Relaxed structures from a DFT study of a Si dangling bond (backed by three Si) near the interface of La-doped HfO2/SiO2 on Si(001)

They can include metastable forms and reference structures, such as a clean host or a free molecule. Learned potentials proposed many of the starting structures, and made any amorphous part.

A periodic cell (H7Hf58La8O256Si244, net moment 1 μB), relaxed in HSE06:
573
Lattice="10.8885 10.8885 0 -10.8885 10.8885 0 -0.2157 0.2866 38.3443" pbc="T T T"
Si -3.54 12.39 0.158
Si 7.341 12.384 0.157
Si -4.461 6.591 0.334
Si 6.445 6.616 0.345
Si -7.33 9.458 0.3
Si 3.551 9.471 0.295
Si -1.651 3.968 0.443
Si 4.312 4.378 0.528
Si 1.633 7.023 0.472
Si -0.955 10.038 0.524
Si 9.919 10.007 0.524
Si -1.637 14.852 0.471
Si 4.298 15.234 0.528
Si 1.637 17.895 0.471
Si 0.675 0.881 0.616
Si 0.682 11.839 0.63
Si -5.571 8.31 1.53
Si 5.316 8.329 1.532
Si -5.357 13.52 1.498
Si 5.533 13.51 1.509
Si -0.099 2.776 1.742
Si -2.872 5.499 1.709
Si -0.013 8.217 1.675
Si -2.866 16.395 1.715
Si -0.014 19.085 1.672
Si -8.38 10.917 1.776
Si 2.503 10.924 1.783
Si -2.651 10.98 1.811
Si 8.238 10.977 1.804
Si -0.136 13.665 1.831
Si 2.778 5.539 1.863
Si 2.77 16.406 1.864
Si -6.85 12.304 2.928
Si 4.039 12.3 2.939
Si -1.447 6.872 2.988
Si -4.165 9.589 2.959
Si 6.724 9.598 2.964
Si -4.159 14.942 3.038
Si 6.734 14.937 3.039
Si -1.443 17.757 3.001
Si 1.321 4.133 3.053
Si -6.805 6.971 3.11
Si 4.085 6.989 3.114
Si 1.315 15.027 3.086
Si -1.412 1.486 3.203
Si 1.26 9.536 3.177
Si 1.263 20.413 3.165
Si -1.451 12.37 3.254
Si -5.528 10.943 4.344
Si 2.698 2.761 4.37
Si -5.482 5.492 4.386
Si -0.08 5.509 4.37
Si 5.405 5.5 4.384
Si -2.804 8.229 4.356
Si 8.086 8.233 4.357
Si 5.364 10.946 4.354
Si 2.699 13.648 4.384
Si -0.081 16.403 4.395
Si 2.668 8.232 4.501
Si -0.072 10.943 4.501
Si 10.827 10.944 4.479
Si -2.842 13.705 4.529
Si 8.073 13.696 4.503
Si 2.669 19.108 4.497
Si 4.014 4.157 5.737
Si 4.018 15.043 5.745
Si 1.339 1.415 5.781
Si -1.419 4.177 5.786
Si -4.118 6.847 5.751
Si 1.278 6.843 5.777
Si 6.771 6.851 5.752
Si -6.854 9.611 5.781
Si -1.465 9.571 5.774
Si 4.037 9.616 5.789
Si 9.43 9.581 5.765
Si -4.208 12.29 5.787
Si 1.337 12.305 5.792
Si 6.698 12.294 5.778
Si -1.426 15.067 5.8
Si 1.281 17.735 5.79
Si -0.057 2.79 7.113
Si 2.648 5.485 7.119
Si -5.496 8.217 7.106
Si -0.078 8.227 7.125
Si 5.393 8.218 7.109
Si -2.814 10.934 7.122
Si 8.08 10.935 7.12
Si -5.544 13.684 7.13
Si -0.061 13.679 7.122
Si 5.357 13.682 7.127
Si 2.65 16.372 7.125
Si -0.077 19.125 7.125
Si -2.768 5.524 7.155
Si -8.206 10.951 7.159
Si 2.682 10.952 7.166
Si -2.772 16.417 7.162
Si 1.294 4.138 8.484
Si -1.415 6.887 8.507
Si 4.018 6.857 8.463
Si -4.154 9.58 8.485
Si 1.297 9.578 8.495
Si 6.738 9.582 8.483
Si -6.881 12.331 8.514
Si -1.442 12.304 8.463
Si 4.014 12.332 8.513
Si 9.451 12.307 8.46
Si -4.155 15.031 8.483
Si 1.294 15.027 8.489
Si 6.739 15.031 8.483
Si 4.02 17.747 8.465
Si -1.415 17.782 8.508
Si 1.298 20.471 8.495
Si -0.053 0.093 9.832
Si -0.046 5.517 9.836
Si 5.374 5.507 9.842
Si -2.791 8.24 9.849
Si 2.662 8.198 9.848
Si -5.49 10.97 9.836
Si -0.055 10.979 9.831
Si 5.401 10.97 9.836
Si -2.821 13.638 9.84
Si 8.071 13.638 9.84
Si -0.046 16.409 9.836
Si 5.377 16.396 9.841
Si 2.663 19.088 9.848
Si 2.623 2.779 9.861
Si 8.098 8.242 9.85
Si 2.626 13.668 9.861
Si -1.418 4.121 11.121
Si -6.851 9.604 11.15
Si 4.038 9.603 11.148
Si -1.42 15.011 11.119
Si 1.32 6.829 11.242
Si -4.143 6.868 11.201
Si -1.434 9.637 11.163
Si 9.455 9.639 11.164
Si -6.886 15.018 11.182
Si 4.005 15.019 11.181
Si 1.32 17.72 11.242
Si -4.144 17.758 11.2
Si 1.275 1.442 11.253
Si -4.185 12.313 11.273
Si 1.276 12.328 11.251
Si 6.705 12.313 11.273
Si -2.78 5.424 12.477
Si -5.495 8.279 12.525
Si -0.073 8.274 12.481
Si 5.393 8.279 12.525
Si -8.179 10.949 12.534
Si 2.71 10.948 12.533
Si -2.781 16.313 12.477
Si -0.073 19.164 12.482
Si -0.118 2.841 12.584
Si 2.68 5.413 12.611
Si -2.753 10.971 12.591
Si 8.136 10.971 12.593
Si -5.626 13.668 12.625
Si -0.118 13.73 12.581
Si 5.263 13.668 12.624
Si 2.68 16.302 12.609
Si -1.4 6.819 13.743
Si -1.4 17.707 13.742
Si -6.834 6.876 13.839
Si 4.054 6.876 13.839
Si -9.588 9.633 13.834
Si 1.301 9.632 13.833
Si -4.118 9.607 13.931
Si 6.77 9.607 13.931
Si -4.189 15.034 13.882
Si 6.7 15.034 13.882
Si -1.462 1.506 13.983
Si 1.304 4.051 14.045
Si -1.462 12.395 13.98
Si 1.304 14.94 14.042
Si -6.984 12.302 14.078
Si 3.905 12.302 14.076
Si 0.238 5.841 15.116
Si -2.953 7.907 15.078
Si 2.484 8.051 15.097
Si -10.573 11.35 15.072
Si 0.315 11.35 15.07
Si 0.238 16.729 15.116
Si -2.953 18.796 15.078
Si 2.484 18.939 15.096
Si -5.256 5.782 15.175
Si -5.256 16.671 15.175
Si -5.268 11.182 15.268
Si 5.62 11.182 15.268
Si -3.122 13.506 15.308
Si 7.767 13.506 15.31
Si -8.901 13.054 15.405
Si 1.987 13.054 15.403
O 1.357 6.955 15.54
O 1.358 17.843 15.539
O -4.096 6.87 15.629
O -4.096 17.759 15.629
O -4.191 12.331 15.739
O 6.697 12.331 15.739
O -2.027 8.366 16.346
O -2.027 19.254 16.346
H -0.092 10.851 16.399
H -5.86 16.103 16.406
H 5.029 16.103 16.406
H -0.093 21.739 16.401
O -7.714 8.591 16.472
O 3.174 8.591 16.472
O -0.394 5.423 16.553
O -5.835 10.465 16.623
O 5.052 10.466 16.622
O -0.392 16.31 16.553
O -2.681 3.42 16.665
O -2.68 14.309 16.663
O 2.03 2.345 17.073
O 2.029 13.233 17.071
Si -7.089 9.775 17.36
Si 3.799 9.775 17.36
O -8.228 10.839 17.682
O 2.66 10.839 17.683
Si -1.975 8.306 17.944
Si -1.974 19.194 17.944
Si -0.365 5.625 18.134
Si -0.364 16.512 18.135
Si -2.755 3.968 18.182
Si -2.755 14.856 18.181
Si -8.972 12.137 18.301
Si 1.916 12.137 18.3
O -3.647 5.312 18.354
O -1.438 9.73 18.426
O 9.452 9.729 18.426
O -3.647 16.2 18.354
O -1.001 7.099 18.537
O -3.446 7.974 18.508
O 7.444 7.973 18.508
O -0.999 17.986 18.537
O 0.374 0.805 18.598
O 0.372 11.694 18.596
O -1.272 4.407 18.688
O -1.272 15.295 18.688
O 1.11 5.596 18.784
O -6.571 9.156 18.764
O 4.319 9.156 18.763
O 1.11 16.482 18.786
O -5.687 6.706 19.085
O 5.202 6.706 19.085
O -3.391 13.692 19.076
O 7.498 13.693 19.078
Si -4.069 6.632 19.196
Si -4.068 17.52 19.196
Si -0.575 10.672 19.424
Si 10.314 10.671 19.425
Si -6.608 7.855 19.748
Si 4.281 7.855 19.747
O -8.321 12.575 19.709
O 2.566 12.576 19.708
O -5.188 11.894 19.892
O 5.701 11.895 19.893
O 2.812 7.217 20.012
O 2.812 18.105 20.012
O 3.209 4.659 20.134
Si 2.053 5.78 20.085
O 3.21 15.547 20.137
Si 2.053 16.668 20.087
O 0.327 9.569 20.245
O 0.327 20.458 20.248
Si -4.332 13.187 20.28
Si 6.557 13.188 20.281
O -1.527 11.457 20.426
O 9.361 11.457 20.425
O -3.599 6.669 20.74
O -5.289 14.479 20.676
O 5.6 14.48 20.679
O -3.598 17.557 20.74
O -8.009 9.879 20.866
O 2.88 9.88 20.864
O -5.776 8.477 21.016
O 5.113 8.476 21.016
Hf -6.138 10.606 21.065
Hf 4.752 10.605 21.064
O 0.587 3.11 21.264
O 0.587 13.999 21.268
Si -6.62 15.189 21.307
Si 4.268 15.189 21.31
O 1.061 5.675 21.39
O 1.063 16.564 21.392
La -0.948 7.423 21.499
Si -9.473 9.782 21.476
Si 1.416 9.782 21.473
La -0.946 18.312 21.502
O -1.389 5.022 21.592
O -3.43 13.006 21.616
O 7.458 13.006 21.618
O -1.387 15.911 21.594
O -2.408 9.182 21.666
O 8.481 9.182 21.665
Hf -8.765 12.847 21.661
Hf 2.124 12.845 21.66
Si 0.054 4.428 21.978
Si 0.056 15.318 21.982
O 4.904 5.576 22.064
Hf -2.524 11.183 22.108
Hf 8.364 11.183 22.108
O 4.903 16.465 22.068
O -9.81 11.194 22.22
O 1.078 11.192 22.218
Hf -4.104 8.313 22.334
Hf 6.786 8.313 22.334
O -4.556 10.412 22.33
O 6.333 10.412 22.329
O -6.972 11.808 22.35
O 3.917 11.807 22.349
La -3.564 4.636 22.447
O 1.089 8.55 22.419
O -7.417 14.292 22.375
O 3.472 14.29 22.377
La -3.563 15.525 22.443
O 1.087 19.44 22.423
O -3.075 6.81 23.16
O -3.073 17.699 23.16
O -1.269 11.468 23.547
O 9.619 11.468 23.547
O 0.031 4.173 23.562
O 0.034 15.065 23.565
O 2.645 6.814 23.696
O 2.643 17.706 23.7
O -0.677 7.462 23.766
O -5.602 8.132 23.829
O 5.288 8.132 23.829
O -0.677 18.349 23.768
Hf 4.485 6.367 23.919
O -8.932 12.871 23.917
O 1.956 12.868 23.917
Hf 4.482 17.256 23.922
O -5.095 13.362 24.113
O 5.795 13.362 24.115
Hf -6.9 12.62 24.234
Hf 3.99 12.621 24.232
O -3.34 9.114 24.348
O 7.55 9.115 24.349
O -4.731 5.097 24.424
Hf 1.158 7.881 24.436
O -4.727 15.985 24.42
Hf 1.156 18.771 24.442
Hf 0.46 0.812 24.524
Hf 0.459 11.7 24.525
Hf -2.247 7.486 24.984
O -9.553 9.932 24.957
O 1.336 9.931 24.955
O -6.727 10.787 25.039
O 4.162 10.787 25.038
Hf -2.247 18.376 24.986
Hf -5.024 9.711 25.3
Hf 5.866 9.713 25.299
O 0.788 6.061 25.449
Hf -0.168 4.309 25.525
Hf -0.169 15.199 25.529
O 0.786 16.952 25.456
O -1.89 5.491 25.578
O -1.891 16.38 25.583
O -0.497 2.16 25.739
O -0.495 13.051 25.739
Hf -4.877 14.523 25.766
Hf 6.009 14.523 25.768
O 4.177 5.898 25.863
O 4.172 16.789 25.866
O -6.673 13.57 26.191
O 4.213 13.57 26.19
O 2.231 7.954 26.293
O -1.072 8.482 26.269
O 2.226 18.845 26.302
O -1.07 19.372 26.27
O -3.163 13.867 26.42
O 7.727 13.878 26.426
O -6.085 8.66 26.598
O 4.807 8.66 26.597
Hf -8.122 9.889 26.584
Hf 2.769 9.887 26.579
O -4.228 10.886 26.675
O 6.662 10.889 26.673
O -8.962 11.773 26.731
O 1.924 11.77 26.734
O 1.521 4.032 26.802
Hf 2.314 5.963 26.783
O -3.475 7.383 26.818
O 1.519 14.923 26.807
Hf 2.311 16.854 26.791
O -3.471 18.275 26.823
O -4.582 5.029 27.33
O -4.575 15.919 27.327
Hf -5.498 6.85 27.366
Hf 5.393 6.849 27.364
Hf -1.709 1.986 27.453
O -1.002 4.098 27.537
Hf -2.599 5.438 27.536
Hf -1.709 12.873 27.451
O -1.005 14.988 27.542
Hf -2.594 16.334 27.543
O -1.204 10.915 27.768
O 9.687 10.916 27.775
Hf -7.673 12.86 27.846
Hf 3.214 12.859 27.847
Hf -1.882 8.788 28.03
O -6.816 10.879 27.978
O 4.075 10.879 27.976
Hf -1.878 19.68 28.033
O 3.785 5.969 28.3
O 3.784 16.856 28.304
O 1.082 6.152 28.408
O 1.732 9.564 28.444
O 1.083 17.041 28.421
O -9.163 9.57 28.453
Hf -4.732 11.224 28.559
Hf 6.158 11.223 28.559
O -1.674 6.801 28.698
O -1.665 17.694 28.704
O -0.131 2.147 28.811
Hf 0.687 4.068 28.797
O -0.13 13.033 28.808
Hf 0.686 14.954 28.804
O -3.276 12.671 28.955
O 7.612 12.67 28.953
O -3.478 9.596 29.054
O 7.41 9.592 29.051
O -5.847 12.999 29.078
O 5.041 13 29.078
O 2.519 3.38 29.152
Hf -10.538 11.066 29.194
Hf 0.354 11.062 29.181
O 2.519 14.267 29.154
O -5.117 7.218 29.317
O 5.777 7.213 29.315
O -2.868 4.641 29.427
O -2.87 15.537 29.433
O -0.532 9.159 29.505
O -0.536 20.053 29.52
O -8.614 11.813 29.601
O 2.275 11.812 29.597
Hf 1.159 7.736 29.724
Hf 1.149 18.631 29.729
O -7.685 8.016 29.859
O 3.216 8.016 29.86
Hf -7.64 10.039 30
Hf 3.254 10.039 29.989
Hf -4.189 14.178 30.148
Hf 6.694 14.179 30.144
Hf 4.129 6.166 30.249
O -5.632 10.203 30.172
O 5.262 10.2 30.171
Hf 4.125 17.058 30.252
O -5.789 15.311 30.523
O 5.094 15.313 30.53
O -0.05 4.636 30.651
Hf -4.428 8.615 30.657
Hf 6.464 8.611 30.656
O -0.052 15.524 30.658
O 2.169 5.782 30.839
Hf -1.804 5.894 30.801
Hf -1.802 16.782 30.81
O -2.782 7.617 30.916
O 2.176 16.657 30.858
O -2.775 18.51 30.92
O -0.175 7.141 31.023
O -0.173 18.03 31.038
O -0.09 0.542 31.196
O 1.491 9.256 31.213
O -0.1 11.427 31.18
La -7.311 13.247 31.159
La 3.576 13.246 31.164
O 1.49 20.142 31.231
O -4.799 12.906 31.671
O 6.098 12.903 31.665
O 1.182 2.908 31.766
O -3.033 4.282 31.841
Si 1.332 4.682 31.799
O -5.786 7.429 31.771
O 5.119 7.408 31.772
O 1.177 13.789 31.762
O -3.027 15.157 31.844
Si 1.33 15.562 31.813
O -7.543 10.902 31.885
O 3.347 10.898 31.875
La -1.116 8.946 32.007
La -1.115 19.832 32.027
Si 0.045 1.804 32.204
Si 0.047 12.678 32.197
O -1.449 2.363 32.302
O -1.446 13.235 32.325
O 2.951 4.313 32.538
O -3.628 9.587 32.482
O 7.26 9.581 32.483
O 2.935 15.183 32.57
O -1.617 6.563 32.939
O -1.624 17.447 32.947
Si -2.412 3.408 33.063
O 0.658 5.234 33.149
Hf -8.601 9.719 33.092
Hf 2.292 9.703 33.075
Si -2.415 14.285 33.071
O 0.646 16.113 33.159
Si -6.261 7.441 33.337
Si 4.63 7.43 33.335
Si -4.87 12.858 33.293
Si 6.03 12.859 33.287
O 3.107 7.94 33.367
O -7.781 7.96 33.394
O -6.083 13.921 33.64
O 4.819 13.924 33.63
O 0.5 1.355 33.716
O 0.523 12.208 33.697
Si 3.958 4.447 33.795
O 4.776 5.861 33.787
O -5.109 11.347 33.819
O 5.789 11.349 33.815
Si 3.972 15.336 33.799
O 4.778 16.756 33.767
Si -0.739 5.619 33.874
O 0.3 9.721 33.883
Si -4.401 9.861 33.888
Si 6.484 9.857 33.886
O -3.52 13.461 33.914
O 7.379 13.465 33.907
Si -0.751 16.5 33.885
O 0.301 20.64 33.913
O -1.574 4.249 34.134
O -5.376 8.564 34.113
O 5.505 8.562 34.108
O -1.587 15.131 34.145
O 3.059 10.669 34.635
O -7.876 10.713 34.655
Si -10.852 11.11 34.806
Si 0.047 11.075 34.784
O 3.2 4.428 35.188
O -3.49 9.887 35.24
O 7.392 9.876 35.24
O 3.265 15.326 35.221
O -0.359 6.191 35.329
O -1.459 11.409 35.274
O 9.409 11.419 35.283
O -0.377 17.072 35.342
Si 2.618 11.29 36.027
O 0.999 10.998 36.09
O -9.922 11.073 36.136
Si -8.292 11.314 36.065
O -8.143 12.921 36.138
O 2.746 12.904 36.054
Si -2.637 10.815 36.255
Si 8.239 10.806 36.258
Si 2.506 14.464 36.338
O 0.962 14.957 36.348
Si 2.484 3.598 36.355
O 0.934 4.064 36.395
Si 0.075 5.42 36.675
Si 0.097 16.296 36.673
O -3.627 11.866 37.042
O 7.244 11.852 37.046
O -7.424 10.614 37.253
O 3.47 10.631 37.252
H -4.046 7.399 37.44
O 9.034 9.944 37.385
O -1.842 9.962 37.389
O -1.242 5.005 37.493
O 0.92 6.492 37.515
H 6.868 7.429 37.456
O -1.191 15.864 37.527
O 0.951 17.371 37.498
O 3.171 4.002 37.733
H 0.813 12.677 37.657
O 3.164 14.814 37.748
O -2.881 3.115 38.204
O 5.122 5.767 38.22
O 2.415 8.468 38.239
O -2.868 14.008 38.216
O 5.098 16.632 38.216
O 2.416 19.347 38.25
